Relaxed structures from a DFT study of the etch step *TiF + *F → TiF2(g) (the Ti is an adatom, and takes F from the terrace) on Ti(0001) with 7.6 F per nm² on its terrace

They can include metastable forms and reference structures, such as a clean host or a free molecule. Learned potentials proposed many of the starting structures, and made any amorphous part.

A slab (F10Ti65, net moment 19.6 μB), relaxed in r2SCAN+rVV10 with the first 32 atoms held:
75
Lattice="11.7103 0 0 -5.8552 10.1414 0 0 0 22.5" pbc="T T F"
Ti 0 1.69 6
Ti 2.928 1.69 6
Ti 5.855 1.69 6
Ti 8.783 1.69 6
Ti -1.464 4.226 6
Ti 1.464 4.226 6
Ti 4.391 4.226 6
Ti 7.319 4.226 6
Ti -2.928 6.761 6
Ti 0 6.761 6
Ti 2.928 6.761 6
Ti 5.855 6.761 6
Ti -4.391 9.296 6
Ti -1.464 9.296 6
Ti 1.464 9.296 6
Ti 4.391 9.296 6
Ti 1.464 0.845 8.313
Ti 4.391 0.845 8.313
Ti 7.319 0.845 8.313
Ti 10.246 0.845 8.313
Ti 0 3.381 8.313
Ti 2.928 3.381 8.313
Ti 5.855 3.381 8.313
Ti 8.783 3.381 8.313
Ti -1.464 5.916 8.313
Ti 1.464 5.916 8.313
Ti 4.391 5.916 8.313
Ti 7.319 5.916 8.313
Ti -2.928 8.451 8.313
Ti 0 8.451 8.313
Ti 2.928 8.451 8.313
Ti 5.855 8.451 8.313
Ti 1.483 4.082 10.624
Ti 3.069 6.835 10.618
Ti -0.152 6.878 10.632
Ti 8.783 1.698 10.748
Ti 7.358 4.22 10.714
Ti -4.418 9.279 10.731
Ti -0.064 1.724 10.776
Ti 5.854 1.656 10.792
Ti 2.983 1.757 10.75
Ti -1.366 4.275 10.784
Ti 4.308 4.279 10.794
Ti -2.945 6.706 10.792
Ti 5.836 6.712 10.761
Ti 1.446 9.2 10.761
Ti 4.368 9.345 10.761
Ti -1.449 9.354 10.757
Ti 1.393 5.961 12.457
Ti 1.474 0.842 12.867
Ti 7.358 0.772 12.944
Ti 5.884 3.394 12.891
Ti 8.807 3.384 12.949
Ti 7.276 5.879 12.946
Ti 5.831 8.429 12.946
Ti -2.938 8.456 12.906
Ti 10.237 0.845 12.967
Ti 4.343 0.851 12.98
Ti 0.078 3.457 13.046
Ti -1.379 5.907 13.028
Ti -0.006 8.428 13.025
Ti 2.91 8.37 12.961
Ti 2.935 3.429 13.127
Ti 4.314 5.882 13.085
F 0.053 0.04 14.143
F 7.284 2.491 14.134
F 5.815 0.055 14.185
F -1.396 2.517 14.192
F 4.508 2.508 14.172
F -2.948 5.123 14.184
F -4.353 7.584 14.156
F -1.564 7.623 14.207
F 4.383 7.625 14.24
F 3.452 4.848 14.746
Ti 1.579 5.575 14.708

A slab (F10Ti65, net moment 20.9 μB), relaxed in r2SCAN+rVV10 with the first 32 atoms held:
75
Lattice="11.7103 0 0 -5.8552 10.1414 0 0 0 22.5" pbc="T T F"
Ti 0 1.69 6
Ti 2.928 1.69 6
Ti 5.855 1.69 6
Ti 8.783 1.69 6
Ti -1.464 4.226 6
Ti 1.464 4.226 6
Ti 4.391 4.226 6
Ti 7.319 4.226 6
Ti -2.928 6.761 6
Ti 0 6.761 6
Ti 2.928 6.761 6
Ti 5.855 6.761 6
Ti -4.391 9.296 6
Ti -1.464 9.296 6
Ti 1.464 9.296 6
Ti 4.391 9.296 6
Ti 1.464 0.845 8.313
Ti 4.391 0.845 8.313
Ti 7.319 0.845 8.313
Ti 10.246 0.845 8.313
Ti 0 3.381 8.313
Ti 2.928 3.381 8.313
Ti 5.855 3.381 8.313
Ti 8.783 3.381 8.313
Ti -1.464 5.916 8.313
Ti 1.464 5.916 8.313
Ti 4.391 5.916 8.313
Ti 7.319 5.916 8.313
Ti -2.928 8.451 8.313
Ti 0 8.451 8.313
Ti 2.928 8.451 8.313
Ti 5.855 8.451 8.313
Ti 3.031 6.825 10.617
Ti 8.77 1.688 10.745
Ti 1.48 4.093 10.655
Ti 7.312 4.22 10.747
Ti -0.113 6.839 10.657
Ti -4.399 9.298 10.71
Ti -1.412 9.306 10.75
Ti -0.056 1.71 10.791
Ti 2.96 1.73 10.75
Ti 5.867 1.696 10.808
Ti 4.316 4.238 10.767
Ti -1.408 4.256 10.788
Ti -2.942 6.704 10.789
Ti 5.869 6.744 10.75
Ti 1.443 9.22 10.771
Ti 4.377 9.312 10.751
Ti 1.461 5.922 12.56
Ti 1.478 0.838 12.9
Ti 4.357 0.827 12.939
Ti 4.332 5.933 12.947
Ti -2.931 8.471 12.893
Ti 5.87 8.462 12.932
Ti 7.337 0.787 12.961
Ti 10.213 0.838 12.955
Ti 5.816 3.425 12.959
Ti 8.776 3.375 12.963
Ti 0.037 3.452 13.027
Ti -1.392 5.914 13.022
Ti 7.294 5.891 12.957
Ti 2.916 8.388 12.961
Ti 2.903 3.428 13.056
Ti 0.025 8.404 13.054
F 0.006 0.049 14.156
F 5.795 0.051 14.189
F 1.434 2.428 14.212
F -1.424 2.503 14.199
F 4.407 2.462 14.188
F 7.251 2.496 14.163
F -2.938 5.122 14.2
F -4.349 7.591 14.155
F -1.577 7.639 14.206
F 4.426 7.623 14.179
Ti 1.473 5.877 14.842

A slab (F10Ti65, net moment 20.1 μB), relaxed in r2SCAN+rVV10 with the first 32 atoms held:
75
Lattice="11.7103 0 0 -5.8552 10.1414 0 0 0 22.5" pbc="T T F"
Ti 0 1.69 6
Ti 2.928 1.69 6
Ti 5.855 1.69 6
Ti 8.783 1.69 6
Ti -1.464 4.226 6
Ti 1.464 4.226 6
Ti 4.391 4.226 6
Ti 7.319 4.226 6
Ti -2.928 6.761 6
Ti 0 6.761 6
Ti 2.928 6.761 6
Ti 5.855 6.761 6
Ti -4.391 9.296 6
Ti -1.464 9.296 6
Ti 1.464 9.296 6
Ti 4.391 9.296 6
Ti 1.464 0.845 8.313
Ti 4.391 0.845 8.313
Ti 7.319 0.845 8.313
Ti 10.246 0.845 8.313
Ti 0 3.381 8.313
Ti 2.928 3.381 8.313
Ti 5.855 3.381 8.313
Ti 8.783 3.381 8.313
Ti -1.464 5.916 8.313
Ti 1.464 5.916 8.313
Ti 4.391 5.916 8.313
Ti 7.319 5.916 8.313
Ti -2.928 8.451 8.313
Ti 0 8.451 8.313
Ti 2.928 8.451 8.313
Ti 5.855 8.451 8.313
Ti 3.037 6.786 10.559
Ti -0.141 6.868 10.635
Ti 2.973 1.744 10.745
Ti 1.489 4.065 10.652
Ti 7.341 4.243 10.745
Ti -4.416 9.288 10.74
Ti -1.431 9.323 10.742
Ti -0.074 1.708 10.805
Ti 5.892 1.673 10.785
Ti 8.789 1.669 10.765
Ti 4.333 4.24 10.793
Ti -1.364 4.277 10.788
Ti -2.959 6.703 10.797
Ti 5.854 6.747 10.763
Ti 1.439 9.214 10.758
Ti 4.395 9.316 10.764
Ti 1.377 5.946 12.473
Ti 4.371 0.844 12.928
Ti 1.494 0.858 12.9
Ti 5.885 3.384 12.921
Ti 2.899 8.302 12.886
Ti -2.92 8.472 12.896
Ti 7.364 0.773 12.962
Ti 10.226 0.804 12.997
Ti 0.062 3.444 13.035
Ti 8.818 3.382 12.957
Ti -1.402 5.928 13.014
Ti 4.306 5.916 12.995
Ti 7.268 5.897 12.986
Ti 0.024 8.419 13.044
Ti 5.847 8.439 12.986
Ti 2.939 3.452 13.103
F 0.073 0.033 14.166
F 5.811 0.056 14.176
F 1.451 2.446 14.236
F -1.405 2.498 14.21
F 4.484 2.472 14.175
F 7.291 2.485 14.156
F -2.939 5.126 14.2
F -4.321 7.631 14.166
F -1.555 7.642 14.204
F 3.518 4.88 14.698
Ti 1.905 6.066 14.713

A slab (F8Ti64, net moment 13.7 μB), relaxed in r2SCAN+rVV10 with the first 32 atoms held:
72
Lattice="11.7103 0 0 -5.8552 10.1414 0 0 0 22.5" pbc="T T F"
Ti 0 1.69 6
Ti 2.928 1.69 6
Ti 5.855 1.69 6
Ti 8.783 1.69 6
Ti -1.464 4.226 6
Ti 1.464 4.226 6
Ti 4.391 4.226 6
Ti 7.319 4.226 6
Ti -2.928 6.761 6
Ti 0 6.761 6
Ti 2.928 6.761 6
Ti 5.855 6.761 6
Ti -4.391 9.296 6
Ti -1.464 9.296 6
Ti 1.464 9.296 6
Ti 4.391 9.296 6
Ti 1.464 0.845 8.313
Ti 4.391 0.845 8.313
Ti 7.319 0.845 8.313
Ti 10.246 0.845 8.313
Ti 0 3.381 8.313
Ti 2.928 3.381 8.313
Ti 5.855 3.381 8.313
Ti 8.783 3.381 8.313
Ti -1.464 5.916 8.313
Ti 1.464 5.916 8.313
Ti 4.391 5.916 8.313
Ti 7.319 5.916 8.313
Ti -2.928 8.451 8.313
Ti 0 8.451 8.313
Ti 2.928 8.451 8.313
Ti 5.855 8.451 8.313
Ti 2.947 1.715 10.725
Ti 4.365 4.182 10.735
Ti -0.02 6.811 10.737
Ti 2.921 6.761 10.68
Ti 5.888 6.805 10.743
Ti -4.424 9.285 10.72
Ti -1.437 9.305 10.705
Ti 1.419 9.299 10.742
Ti 4.448 9.293 10.73
Ti -0.028 1.723 10.796
Ti 5.889 1.707 10.81
Ti 8.783 1.665 10.753
Ti -1.432 4.236 10.766
Ti 1.497 4.193 10.756
Ti 7.298 4.248 10.767
Ti -2.937 6.712 10.769
Ti 4.384 5.913 12.832
Ti 2.942 8.446 12.829
Ti 1.495 0.833 12.895
Ti 4.366 0.813 12.928
Ti -1.432 5.917 12.945
Ti 1.453 5.942 12.867
Ti -2.921 8.471 12.854
Ti 7.358 0.82 12.973
Ti 10.225 0.811 12.967
Ti 0.024 3.413 12.981
Ti 2.936 3.361 12.997
Ti 5.839 3.421 12.979
Ti 8.779 3.372 12.963
Ti 7.292 5.919 12.983
Ti -0.026 8.478 12.973
Ti 5.861 8.458 12.992
F 0.063 0.053 14.163
F 5.849 0.051 14.167
F -1.408 2.507 14.185
F 1.446 2.461 14.175
F 4.417 2.46 14.179
F 7.273 2.505 14.192
F -2.892 5.134 14.18
F -4.289 7.655 14.154

A slab (F8Ti64, net moment 16.6 μB), relaxed in r2SCAN+rVV10 with the first 32 atoms held:
72
Lattice="11.7103 0 0 -5.8552 10.1414 0 0 0 22.5" pbc="T T F"
Ti 0 1.69 6
Ti 2.928 1.69 6
Ti 5.855 1.69 6
Ti 8.783 1.69 6
Ti -1.464 4.226 6
Ti 1.464 4.226 6
Ti 4.391 4.226 6
Ti 7.319 4.226 6
Ti -2.928 6.761 6
Ti 0 6.761 6
Ti 2.928 6.761 6
Ti 5.855 6.761 6
Ti -4.391 9.296 6
Ti -1.464 9.296 6
Ti 1.464 9.296 6
Ti 4.391 9.296 6
Ti 1.464 0.845 8.313
Ti 4.391 0.845 8.313
Ti 7.319 0.845 8.313
Ti 10.246 0.845 8.313
Ti 0 3.381 8.313
Ti 2.928 3.381 8.313
Ti 5.855 3.381 8.313
Ti 8.783 3.381 8.313
Ti -1.464 5.916 8.313
Ti 1.464 5.916 8.313
Ti 4.391 5.916 8.313
Ti 7.319 5.916 8.313
Ti -2.928 8.451 8.313
Ti 0 8.451 8.313
Ti 2.928 8.451 8.313
Ti 5.855 8.451 8.313
Ti 2.932 1.72 10.735
Ti 8.817 1.72 10.737
Ti -1.497 4.228 10.745
Ti 1.508 4.233 10.721
Ti 7.355 4.223 10.732
Ti 0.016 6.764 10.742
Ti 5.871 6.782 10.731
Ti -4.402 9.299 10.726
Ti -1.436 9.311 10.737
Ti 1.443 9.277 10.718
Ti -0.015 1.665 10.774
Ti 5.833 1.685 10.751
Ti 4.368 4.227 10.767
Ti -2.917 6.763 10.78
Ti 2.929 6.76 10.771
Ti 4.411 9.329 10.75
Ti 1.491 0.83 12.909
Ti 7.333 0.836 12.874
Ti 0.017 3.412 12.87
Ti 5.875 3.395 12.879
Ti -1.433 5.919 12.934
Ti 4.439 5.941 12.917
Ti 7.298 5.893 12.937
Ti -2.908 8.49 12.893
Ti 2.922 8.48 12.893
Ti 5.857 8.464 12.947
Ti 10.212 0.849 12.993
Ti 4.355 0.854 12.959
Ti 2.905 3.371 12.987
Ti 8.779 3.375 12.983
Ti 1.464 5.885 12.96
Ti 0.003 8.444 12.954
F 0.041 0.067 14.146
F 5.889 0.065 14.144
F 4.489 2.596 14.146
F -1.361 2.59 14.152
F -2.901 5.127 14.157
F 3.03 5.128 14.156
F -1.529 7.612 14.158
F 1.545 7.612 14.156

A slab (F8Ti64, net moment 13.5 μB), relaxed in r2SCAN+rVV10 with the first 32 atoms held:
72
Lattice="11.7103 0 0 -5.8552 10.1414 0 0 0 22.5" pbc="T T F"
Ti 0 1.69 6
Ti 2.928 1.69 6
Ti 5.855 1.69 6
Ti 8.783 1.69 6
Ti -1.464 4.226 6
Ti 1.464 4.226 6
Ti 4.391 4.226 6
Ti 7.319 4.226 6
Ti -2.928 6.761 6
Ti 0 6.761 6
Ti 2.928 6.761 6
Ti 5.855 6.761 6
Ti -4.391 9.296 6
Ti -1.464 9.296 6
Ti 1.464 9.296 6
Ti 4.391 9.296 6
Ti 1.464 0.845 8.313
Ti 4.391 0.845 8.313
Ti 7.319 0.845 8.313
Ti 10.246 0.845 8.313
Ti 0 3.381 8.313
Ti 2.928 3.381 8.313
Ti 5.855 3.381 8.313
Ti 8.783 3.381 8.313
Ti -1.464 5.916 8.313
Ti 1.464 5.916 8.313
Ti 4.391 5.916 8.313
Ti 7.319 5.916 8.313
Ti -2.928 8.451 8.313
Ti 0 8.451 8.313
Ti 2.928 8.451 8.313
Ti 5.855 8.451 8.313
Ti 5.852 1.722 10.743
Ti 8.807 1.661 10.722
Ti 1.447 4.236 10.715
Ti 4.422 4.216 10.734
Ti 7.258 4.217 10.711
Ti -1.428 4.273 10.742
Ti 2.92 6.776 10.715
Ti 5.843 6.766 10.749
Ti -4.36 9.299 10.739
Ti 1.475 9.286 10.722
Ti -0.004 1.712 10.767
Ti 2.924 1.672 10.785
Ti -2.913 6.771 10.757
Ti -0.019 6.76 10.812
Ti -1.484 9.31 10.755
Ti 4.373 9.315 10.757
Ti 8.776 3.4 12.798
Ti 7.33 0.836 12.901
Ti 2.917 3.408 12.881
Ti 1.497 5.895 12.941
Ti 4.36 5.916 12.912
Ti 7.324 5.877 12.908
Ti 2.914 8.43 12.949
Ti 0.008 8.495 12.933
Ti 5.857 8.462 12.892
Ti 1.433 0.819 12.96
Ti 4.435 0.857 12.964
Ti 10.25 0.866 12.962
Ti 0.011 3.411 12.967
Ti 5.851 3.373 12.983
Ti -1.509 5.918 13.004
Ti -2.924 8.45 12.985
F 5.828 5.127 14.143
F 4.457 7.604 14.145
F 8.782 0.012 14.154
F 2.946 0.061 14.171
F 4.298 2.582 14.159
F 0.005 5.131 14.172
F -1.393 7.63 14.188
F 1.414 7.584 14.168

A slab (F10Ti65, net moment 17.9 μB), relaxed in r2SCAN+rVV10 with the first 32 atoms held:
75
Lattice="11.7103 0 0 -5.8552 10.1414 0 0 0 22.5" pbc="T T F"
Ti 0 1.69 6
Ti 2.928 1.69 6
Ti 5.855 1.69 6
Ti 8.783 1.69 6
Ti -1.464 4.226 6
Ti 1.464 4.226 6
Ti 4.391 4.226 6
Ti 7.319 4.226 6
Ti -2.928 6.761 6
Ti 0 6.761 6
Ti 2.928 6.761 6
Ti 5.855 6.761 6
Ti -4.391 9.296 6
Ti -1.464 9.296 6
Ti 1.464 9.296 6
Ti 4.391 9.296 6
Ti 1.464 0.845 8.313
Ti 4.391 0.845 8.313
Ti 7.319 0.845 8.313
Ti 10.246 0.845 8.313
Ti 0 3.381 8.313
Ti 2.928 3.381 8.313
Ti 5.855 3.381 8.313
Ti 8.783 3.381 8.313
Ti -1.464 5.916 8.313
Ti 1.464 5.916 8.313
Ti 4.391 5.916 8.313
Ti 7.319 5.916 8.313
Ti -2.928 8.451 8.313
Ti 0 8.451 8.313
Ti 2.928 8.451 8.313
Ti 5.855 8.451 8.313
Ti 1.463 4.028 10.567
Ti 3.086 6.848 10.621
Ti -0.156 6.875 10.587
Ti -0.064 1.651 10.744
Ti 5.857 1.672 10.715
Ti 7.353 4.269 10.732
Ti -2.993 6.722 10.716
Ti 3.018 1.705 10.768
Ti 8.817 1.685 10.75
Ti -1.36 4.281 10.784
Ti 4.292 4.297 10.804
Ti 5.862 6.67 10.764
Ti 1.484 9.185 10.847
Ti -4.377 9.313 10.8
Ti 4.324 9.343 10.768
Ti -1.375 9.361 10.789
Ti 1.362 5.853 12.353
Ti 1.5 0.924 12.946
Ti 7.319 0.872 12.939
Ti 0.086 3.377 12.948
Ti 5.889 3.391 12.852
Ti 8.821 3.398 12.914
Ti -1.425 6.003 12.933
Ti -2.859 8.429 12.907
Ti 5.823 8.432 12.927
Ti 10.25 0.84 13.002
Ti 4.423 0.879 13
Ti 2.845 3.495 13.046
Ti 7.331 5.928 12.984
Ti 4.346 5.939 13.125
Ti 0.07 8.353 13.118
Ti 2.942 8.379 13.136
F -4.359 7.698 14.147
F 5.869 0.004 14.196
F 8.767 0.028 14.211
F -1.41 2.629 14.172
F 5.887 5.009 14.171
F -2.822 5.071 14.159
F -5.756 10.113 14.16
F -2.937 10.085 14.15
Ti 1.813 6.072 14.6
F 3.32 4.748 14.689
F 1.479 8.033 14.721

A slab (F10Ti65, net moment 17.8 μB), relaxed in r2SCAN+rVV10 with the first 32 atoms held:
75
Lattice="11.7103 0 0 -5.8552 10.1414 0 0 0 22.5" pbc="T T F"
Ti 0 1.69 6
Ti 2.928 1.69 6
Ti 5.855 1.69 6
Ti 8.783 1.69 6
Ti -1.464 4.226 6
Ti 1.464 4.226 6
Ti 4.391 4.226 6
Ti 7.319 4.226 6
Ti -2.928 6.761 6
Ti 0 6.761 6
Ti 2.928 6.761 6
Ti 5.855 6.761 6
Ti -4.391 9.296 6
Ti -1.464 9.296 6
Ti 1.464 9.296 6
Ti 4.391 9.296 6
Ti 1.464 0.845 8.313
Ti 4.391 0.845 8.313
Ti 7.319 0.845 8.313
Ti 10.246 0.845 8.313
Ti 0 3.381 8.313
Ti 2.928 3.381 8.313
Ti 5.855 3.381 8.313
Ti 8.783 3.381 8.313
Ti -1.464 5.916 8.313
Ti 1.464 5.916 8.313
Ti 4.391 5.916 8.313
Ti 7.319 5.916 8.313
Ti -2.928 8.451 8.313
Ti 0 8.451 8.313
Ti 2.928 8.451 8.313
Ti 5.855 8.451 8.313
Ti 1.471 4.029 10.602
Ti -0.153 6.873 10.597
Ti 3.078 6.865 10.631
Ti -0.081 1.661 10.725
Ti 5.844 1.687 10.713
Ti 8.829 1.695 10.739
Ti 7.344 4.263 10.723
Ti -2.995 6.724 10.726
Ti 3.016 1.732 10.77
Ti -1.347 4.289 10.792
Ti 4.29 4.301 10.83
Ti 5.86 6.669 10.76
Ti 1.477 9.187 10.84
Ti -4.373 9.297 10.763
Ti -1.406 9.355 10.771
Ti 4.312 9.351 10.764
Ti 1.345 5.842 12.384
Ti 1.496 0.909 12.87
Ti 7.328 0.885 12.899
Ti 5.885 3.388 12.899
Ti 8.81 3.411 12.902
Ti -1.423 6.011 12.946
Ti -2.876 8.446 12.921
Ti 5.822 8.419 12.883
Ti 10.254 0.847 13.005
Ti 4.432 0.868 12.984
Ti 0.094 3.344 12.969
Ti 7.327 5.91 12.982
Ti 2.897 3.485 13.129
Ti 4.333 5.958 13.13
Ti 0.051 8.389 13.11
Ti 2.955 8.416 13.145
F 2.857 0.011 14.141
F -4.407 7.705 14.135
F 5.912 0.058 14.188
F 8.747 0.085 14.191
F -1.462 2.624 14.161
F 4.456 2.562 14.188
F -2.827 5.073 14.163
F 5.876 5.055 14.191
Ti 1.804 6.121 14.612
F 3.324 4.843 14.733
F 1.469 8.081 14.703

A slab (F10Ti65, net moment 18.3 μB), relaxed in r2SCAN+rVV10 with the first 32 atoms held:
75
Lattice="11.7103 0 0 -5.8552 10.1414 0 0 0 22.5" pbc="T T F"
Ti 0 1.69 6
Ti 2.928 1.69 6
Ti 5.855 1.69 6
Ti 8.783 1.69 6
Ti -1.464 4.226 6
Ti 1.464 4.226 6
Ti 4.391 4.226 6
Ti 7.319 4.226 6
Ti -2.928 6.761 6
Ti 0 6.761 6
Ti 2.928 6.761 6
Ti 5.855 6.761 6
Ti -4.391 9.296 6
Ti -1.464 9.296 6
Ti 1.464 9.296 6
Ti 4.391 9.296 6
Ti 1.464 0.845 8.313
Ti 4.391 0.845 8.313
Ti 7.319 0.845 8.313
Ti 10.246 0.845 8.313
Ti 0 3.381 8.313
Ti 2.928 3.381 8.313
Ti 5.855 3.381 8.313
Ti 8.783 3.381 8.313
Ti -1.464 5.916 8.313
Ti 1.464 5.916 8.313
Ti 4.391 5.916 8.313
Ti 7.319 5.916 8.313
Ti -2.928 8.451 8.313
Ti 0 8.451 8.313
Ti 2.928 8.451 8.313
Ti 5.855 8.451 8.313
Ti 1.415 4.057 10.587
Ti -0.158 6.817 10.619
Ti 3.094 6.869 10.579
Ti 3.011 1.687 10.736
Ti 5.807 1.668 10.749
Ti 7.322 4.225 10.723
Ti -1.445 9.357 10.74
Ti 4.404 9.393 10.729
Ti -0.074 1.741 10.768
Ti 8.792 1.665 10.753
Ti 4.275 4.323 10.784
Ti -2.95 6.666 10.796
Ti 5.845 6.678 10.8
Ti 1.45 9.193 10.772
Ti -4.398 9.257 10.794
Ti -1.409 4.26 10.854
Ti 1.55 5.958 12.396
Ti 7.304 0.819 12.916
Ti 1.448 0.875 12.901
Ti 2.82 3.403 12.933
Ti 5.792 3.398 12.86
Ti -2.882 8.407 12.924
Ti 2.988 8.419 12.893
Ti 5.788 8.388 12.944
Ti 4.382 0.833 13.001
Ti 10.248 0.864 12.999
Ti 8.73 3.372 12.955
Ti 7.281 5.873 13.002
Ti -0.026 8.361 12.968
Ti 0.047 3.429 13.115
Ti -1.366 5.918 13.12
Ti 4.178 5.991 13.306
F 4.326 2.617 14.144
F -3.011 10.09 14.146
F 10.192 2.545 14.215
F 8.776 5.071 14.204
F -4.362 7.651 14.156
F 0.045 10.05 14.174
F -5.794 10.079 14.154
F 2.859 10.054 14.156
F -0.327 4.833 14.708
Ti 1.524 5.621 14.675
F 3.447 5.726 15.152
